Relaxed crystal structures

InWO3 (I4mm), relaxed in r2SCAN:
{"group": "I4mm", "cell": {"a": 3.657, "c": 15.311}, "sites": [["In", "2a", 0, 0, 0], ["W", "2a", 0, 0, 0.2715], ["O", "2a", 0, 0, 0.1591], ["O", "4b", 0, 0.5, 0.3038]]}

InW4O12 (Im-3m), no spin, relaxed in r2SCAN:
{"group": "Im-3m", "cell": {"a": 7.678}, "sites": [["In", "2a", 0, 0, 0], ["W", "8c", 0.25, 0.25, 0.25], ["O", "24h", 0, 0.2473, 0.2473]]}

InWO3 (Pn-3), relaxed in r2SCAN:
{"group": "Pn-3", "origin": 2, "cell": {"a": 9.531}, "sites": [["In", "8e", 0.3963, 0.3963, 0.3963], ["In", "4b", 0, 0, 0], ["W", "12g", 0.3875, 0.75, 0.25], ["O", "12f", 0.591, 0.25, 0.25], ["O", "24h", 0.6124, 0.2504, 0.5502]]}

InW3O9 (P6mm), no spin, relaxed in r2SCAN:
{"group": "P6mm", "cell": {"a": 7.408, "c": 3.8}, "sites": [["In", "1a", 0, 0, 0.17], ["W", "3c", 0.5, 0, -0.0595], ["O", "3c", 0.5, 0, 0.444], ["O", "6e", 0.2109, 0.7891, -0.054]]}

InWO3 (P-1), relaxed in r2SCAN:
{"group": "P-1", "cell": {"a": 7.465, "b": 3.804, "c": 45.249, "alpha": 91.51, "beta": 88.77, "gamma": 89.95}, "sites": [["W", "1a", 0, 0, 0], ["W", "1d", 0.5, 0, 0], ["O", "1c", 0, 0.5, 0], ["O", "1e", 0.5, 0.5, 0], ["O", "2i", 0.7487, 0.0076, 0.0109], ["O", "2i", 0.0554, 0.0196, 0.0414], ["O", "2i", 0.4225, 0.013, 0.0407], ["W", "2i", 0.2487, 0.0172, 0.0711], ["O", "2i", 0.24, 0.5224, 0.071], ["In", "2i", 0.8017, 0.3306, 0.0669], ["O", "2i", 0.0442, 0.0363, 0.1003], ["O", "2i", 0.4081, 0.0332, 0.1019], ["O", "2i", 0.7218, 0.0432, 0.1312], ["W", "2i", -0.0364, 0.0369, 0.1402], ["W", "2i", 0.4674, 0.0488, 0.1435], ["O", "2i", -0.0307, 0.5445, 0.1413], ["O", "2i", 0.4673, 0.5483, 0.1433], ["O", "2i", 0.2173, 0.0541, 0.1533], ["O", "2i", 0.5417, 0.0613, 0.183], ["O", "2i", 0.9117, 0.0644, 0.1828], ["W", "2i", 0.7171, 0.0692, 0.213], ["O", "2i", 0.7223, 0.5705, 0.2129], ["In", "2i", 0.1546, 0.482, 0.199], ["O", "2i", 0.5411, 0.0804, 0.2444], ["O", "2i", 0.8972, 0.0814, 0.2439], ["O", "2i", 0.2129, 0.092, 0.2813], ["W", "2i", -0.0417, 0.0918, 0.2831], ["W", "2i", 0.4678, 0.0925, 0.2837], ["O", "2i", -0.0405, 0.592, 0.2843], ["O", "2i", 0.4661, 0.592, 0.2847], ["O", "2i", 0.7115, 0.087, 0.2988], ["O", "2i", -0.017, 0.1132, 0.3291], ["O", "2i", 0.4321, 0.1122, 0.3296], ["W", "2i", 0.2043, 0.149, 0.3468], ["O", "2i", 0.2052, 0.6287, 0.3438], ["O", "2i", 0.1933, 0.1386, 0.3853], ["In", "2i", 0.7059, -0.0014, 0.3498], ["In", "2i", 0.0647, 0.4454, 0.428], ["In", "2i", 0.6812, 0.5167, 0.4042], ["In", "2i", 0.3844, -0.0924, 0.4419], ["In", "2i", 0.7683, 0.9965, 0.4637], ["In", "1g", 0, 0.5, 0.5], ["In", "1h", 0.5, 0.5, 0.5]]}

InWO3 (Pmc21), relaxed in r2SCAN:
{"group": "Pmc2_1", "cell": {"a": 3.807, "b": 40.085, "c": 7.393}, "sites": [["In", "2a", 0, 0.041, 0], ["In", "2a", 0, 0.0439, 0.4158], ["In", "2a", 0, 0.2783, 0.5548], ["In", "2a", 0, 0.4288, 0.1314], ["In", "2b", 0.5, 0.0109, 0.7113], ["In", "2b", 0.5, 0.1008, 0.5442], ["In", "2b", 0.5, 0.1029, 0.9956], ["W", "2b", 0.5, 0.1737, 0.2499], ["W", "2b", 0.5, 0.1856, 0.7573], ["W", "2b", 0.5, 0.26, 0.0404], ["W", "2b", 0.5, 0.3394, 0.7893], ["W", "2b", 0.5, 0.3405, 0.2864], ["W", "2b", 0.5, 0.4197, 0.5453], ["W", "2b", 0.5, 0.4994, 0.7956], ["O", "2a", 0, 0.1749, 0.2459], ["O", "2a", 0, 0.1823, 0.7535], ["O", "2a", 0, 0.2591, 0.035], ["O", "2a", 0, 0.3393, 0.2892], ["O", "2a", 0, 0.3387, 0.7826], ["O", "2a", 0, 0.4201, 0.5357], ["O", "2a", 0, 0.4994, 0.2924], ["O", "2b", 0.5, 0.1272, 0.2736], ["O", "2b", 0.5, 0.1617, 0.9764], ["O", "2b", 0.5, 0.1806, 0.5041], ["O", "2b", 0.5, 0.2202, 0.1767], ["O", "2b", 0.5, 0.2285, 0.8136], ["O", "2b", 0.5, 0.2923, 0.2187], ["O", "2b", 0.5, 0.2927, 0.8496], ["O", "2b", 0.5, 0.3247, 0.5348], ["O", "2b", 0.5, 0.3504, 0.0359], ["O", "2b", 0.5, 0.3855, 0.3529], ["O", "2b", 0.5, 0.385, 0.7137], ["O", "2b", 0.5, 0.4524, 0.3451], ["O", "2b", 0.5, 0.4543, 0.7162], ["O", "2b", 0.5, 0.4877, 0.0398]]}

InWO3 (P-1), no spin, relaxed in r2SCAN:
{"group": "P-1", "cell": {"a": 8.004, "b": 7.873, "c": 9.494, "alpha": 92.29, "beta": 88.97, "gamma": 117.15}, "sites": [["W", "2i", 0.7892, 0.8484, 0.1148], ["W", "2i", 0.1607, 0.9441, 0.1142], ["W", "2i", 0.0549, 0.2264, 0.1166], ["W", "2i", 0.3608, 0.6997, 0.3382], ["O", "2i", 0.3915, 0.1125, 0.0052], ["O", "2i", 0.868, 0.28, 0.0096], ["O", "2i", 0.733, 0.6058, 0.0038], ["O", "2i", 0.2061, 0.1636, 0.2469], ["O", "2i", 0.834, 0.0729, 0.2441], ["O", "2i", 0.9504, 0.7889, 0.241], ["O", "2i", 0.5542, 0.6858, 0.233], ["O", "2i", 0.3394, 0.8842, 0.2397], ["O", "2i", 0.1657, 0.4911, 0.2405], ["O", "2i", 0.1555, 0.7082, 0.4693], ["O", "2i", 0.5573, 0.849, 0.4804], ["O", "2i", 0.3242, 0.4883, 0.4747], ["In", "2i", 0.648, 0.3349, 0.1041], ["In", "2i", 0.4663, 0.3494, 0.3582], ["In", "2i", 0.8493, 0.0336, 0.4658], ["In", "2i", 0.9055, 0.5083, 0.3463]]}

InWO3 (P-1), relaxed in r2SCAN:
{"group": "P-1", "cell": {"a": 8.232, "b": 7.953, "c": 8.005, "alpha": 97.25, "beta": 65.65, "gamma": 120.95}, "sites": [["W", "2i", 0.7169, 0.7972, 0.157], ["W", "2i", 0.1007, 0.9477, 0.1494], ["W", "2i", 0.9663, 0.1928, 0.1547], ["O", "2i", 0.393, 0.1451, -0.0045], ["O", "2i", 0.8551, 0.2547, 0.0069], ["O", "2i", 0.7474, 0.5921, 0.0056], ["O", "2i", 0.0817, 0.1523, 0.3108], ["O", "2i", 0.6794, -0.0001, 0.3242], ["O", "2i", 0.8165, 0.7398, 0.3207], ["O", "2i", 0.4071, 0.6082, 0.301], ["O", "2i", 0.1864, 0.8505, 0.309], ["O", "2i", 0.9844, 0.4256, 0.3262], ["In", "2i", 0.2816, 0.6628, 0.1317], ["In", "2i", 0.4511, 0.14, 0.3676], ["In", "2i", 0.1283, 0.3883, 0.4974]]}

InWO3 (C2/m), relaxed in r2SCAN:
{"group": "C2/m", "cell": {"a": 13.273, "b": 9.268, "c": 7.524, "beta": 113.45}, "sites": [["W", "8j", 0.06, 0.1454, 0.191], ["W", "4i", 0.1327, 0, 0.9524], ["O", "4i", 0.1298, 0, 0.4102], ["O", "4g", 0, 0.3004, 0], ["O", "8j", 0.2007, 0.1506, 0.1504], ["O", "8j", 0.9274, 0.1541, 0.2506], ["O", "8j", 0.1404, 0.3021, 0.3965], ["O", "4i", 0.2533, 0, 0.8428], ["In", "8j", 0.2928, 0.3202, 0.3438], ["In", "4i", 0.4999, 0, 0.2759]]}

InWO3 (C2/c), relaxed in r2SCAN:
{"group": "C2/c", "cell": {"a": 7.956, "b": 13.928, "c": 15.522, "beta": 72.2}, "sites": [["W", "8f", 0.5052, 0.2645, 0.0786], ["W", "8f", 0.2753, 0.6462, 0.073], ["W", "8f", 0.3256, 0.8343, 0.0776], ["O", "8f", 0.0242, 0.122, 0.9989], ["O", "8f", 0.2993, 0.9502, 0.0036], ["O", "8f", 0.4229, 0.1735, 0.0005], ["O", "8f", 0.864, 0.2289, 0.1547], ["O", "8f", 0.0832, 0.8601, 0.1536], ["O", "8f", 0.5273, 0.1545, 0.1542], ["O", "8f", 0.2498, 0.2945, 0.1477], ["O", "8f", 0.2692, 0.5263, 0.1539], ["O", "8f", 0.4447, 0.9152, 0.1657], ["In", "8f", 0.2084, 0.4148, 0.0698], ["In", "8f", 0.0695, 0.0289, 0.1514], ["In", "4e", 0, 0.2907, 0.25], ["In", "4e", 0, 0.5335, 0.25]]}

InWO3 (P-1), relaxed in r2SCAN:
{"group": "P-1", "cell": {"a": 8.097, "b": 8.081, "c": 14.893, "alpha": 80.99, "beta": 86.96, "gamma": 121.15}, "sites": [["W", "2i", 0.6177, 0.8384, 0.3282], ["W", "2i", 0.0057, 0.9909, 0.3264], ["W", "2i", 0.8682, 0.2298, 0.3258], ["W", "2i", 0.7037, 0.1228, 0.1729], ["W", "2i", 0.8474, 0.8848, 0.174], ["W", "2i", 0.0927, 0.2691, 0.1726], ["O", "2i", 0.2566, 0.2088, 0.251], ["O", "2i", 0.7125, 0.3068, 0.2509], ["O", "2i", 0.6037, 0.6537, 0.2523], ["O", "2i", 0.0289, 0.1738, 0.4064], ["O", "2i", 0.6248, 0.0189, 0.4098], ["O", "2i", 0.7659, 0.7641, 0.411], ["O", "2i", 0.3498, 0.6306, 0.4011], ["O", "2i", 0.1354, 0.8701, 0.4059], ["O", "2i", 0.9309, 0.4419, 0.4123], ["O", "2i", 0.0006, 0.8062, 0.2498], ["O", "2i", 0.1107, 0.4624, 0.2459], ["O", "2i", 0.4582, 0.9052, 0.2502], ["O", "2i", 0.0934, 0.0928, 0.0929], ["O", "2i", 0.9481, 0.346, 0.089], ["O", "2i", 0.6878, 0.9426, 0.091], ["O", "2i", 0.5494, 0.2196, 0.101], ["O", "2i", 0.793, 0.6815, 0.0942], ["O", "2i", 0.3757, 0.463, 0.0868], ["In", "2i", 0.1702, 0.6987, 0.3163], ["In", "2i", 0.416, 0.1558, 0.435], ["In", "2i", 0.1269, 0.388, 0.4991], ["In", "2i", 0.5516, 0.4179, 0.1842], ["In", "2i", 0.0983, 0.7075, 0.0659], ["In", "2i", 0.3857, 0.2577, 0.0029]]}

InWO3 (P-1), no spin, relaxed in r2SCAN:
{"group": "P-1", "cell": {"a": 7.503, "b": 3.802, "c": 28.439, "alpha": 89.12, "beta": 91.37, "gamma": 90.11}, "sites": [["W", "1a", 0, 0, 0], ["W", "1d", 0.5, 0, 0], ["O", "1c", 0, 0.5, 0], ["O", "1e", 0.5, 0.5, 0], ["O", "2i", 0.7512, -0.009, 0.0196], ["O", "2i", 0.0757, -0.0121, 0.0643], ["O", "2i", 0.4418, -0.0145, 0.065], ["W", "2i", 0.2587, -0.0155, 0.1129], ["O", "2i", 0.2604, 0.4832, 0.1128], ["In", "2i", 0.7385, 0.6434, 0.0934], ["O", "2i", 0.0873, -0.0227, 0.1623], ["O", "2i", 0.4436, -0.0228, 0.1621], ["O", "2i", 0.7705, -0.0307, 0.2212], ["W", "2i", 0.0255, -0.0307, 0.2248], ["W", "2i", 0.5167, -0.0302, 0.2245], ["O", "2i", 0.0238, 0.4682, 0.2265], ["O", "2i", 0.5183, 0.4684, 0.2262], ["O", "2i", 0.2732, -0.0439, 0.2487], ["O", "2i", 0.5537, -0.0342, 0.2975], ["O", "2i", 1.0011, -0.0344, 0.2978], ["W", "2i", 0.7794, -0.0091, 0.3252], ["O", "2i", 0.7798, 0.4731, 0.3204], ["O", "2i", 0.7816, -0.0406, 0.3866], ["In", "2i", 0.2813, 0.8178, 0.3293], ["In", "2i", 0.6413, 0.2677, 0.4776], ["In", "2i", 0.2739, 0.3246, 0.4201], ["In", "2i", 0.9605, 0.7794, 0.4527]]}

InWO3 (P-1), relaxed in r2SCAN+rVV10:
{"group": "P-1", "cell": {"a": 8.201, "b": 7.927, "c": 7.962, "alpha": 97.34, "beta": 65.7, "gamma": 120.97}, "sites": [["W", "2i", 0.7165, 0.7979, 0.1571], ["W", "2i", 0.1004, 0.9474, 0.1502], ["W", "2i", 0.9668, 0.1936, 0.1552], ["O", "2i", 0.3935, 0.143, -0.0041], ["O", "2i", 0.8571, 0.2573, 0.0064], ["O", "2i", 0.7453, 0.5917, 0.0053], ["O", "2i", 0.0826, 0.1527, 0.3122], ["O", "2i", 0.679, 0.0014, 0.3256], ["O", "2i", 0.8152, 0.7395, 0.3219], ["O", "2i", 0.4072, 0.6095, 0.3017], ["O", "2i", 0.1872, 0.8514, 0.3106], ["O", "2i", 0.9841, 0.4259, 0.3262], ["In", "2i", 0.2818, 0.6635, 0.1312], ["In", "2i", 0.4529, 0.1422, 0.3671], ["In", "2i", 0.1294, 0.3892, 0.4979]]}

InWO3 (P21/c), relaxed in r2SCAN:
{"group": "P2_1/c", "cell": {"a": 32.965, "b": 5.105, "c": 5.465, "beta": 95.32}, "sites": [["In", "4e", 0.0402, 0.1063, 0.0342], ["In", "4e", 0.0826, 0.6064, 0.0604], ["In", "4e", 0.1652, 0.011, 0.5196], ["W", "4e", 0.2427, 0.4994, 0.6745], ["W", "4e", 0.3543, 0.003, 0.3414], ["W", "4e", 0.4643, 0.5178, 0.8521], ["O", "4e", 0.1853, 0.1207, 0.171], ["O", "4e", 0.2234, 0.7043, 0.9775], ["O", "4e", 0.2512, 0.2032, 0.9104], ["O", "4e", 0.2946, 0.5972, 0.7603], ["O", "4e", 0.3408, 0.2291, 0.5752], ["O", "4e", 0.3619, 0.722, 0.5397], ["O", "4e", 0.4082, 0.0976, 0.3491], ["O", "4e", 0.4517, 0.7096, 0.5563], ["O", "4e", 0.481, 0.2051, 0.6719]]}
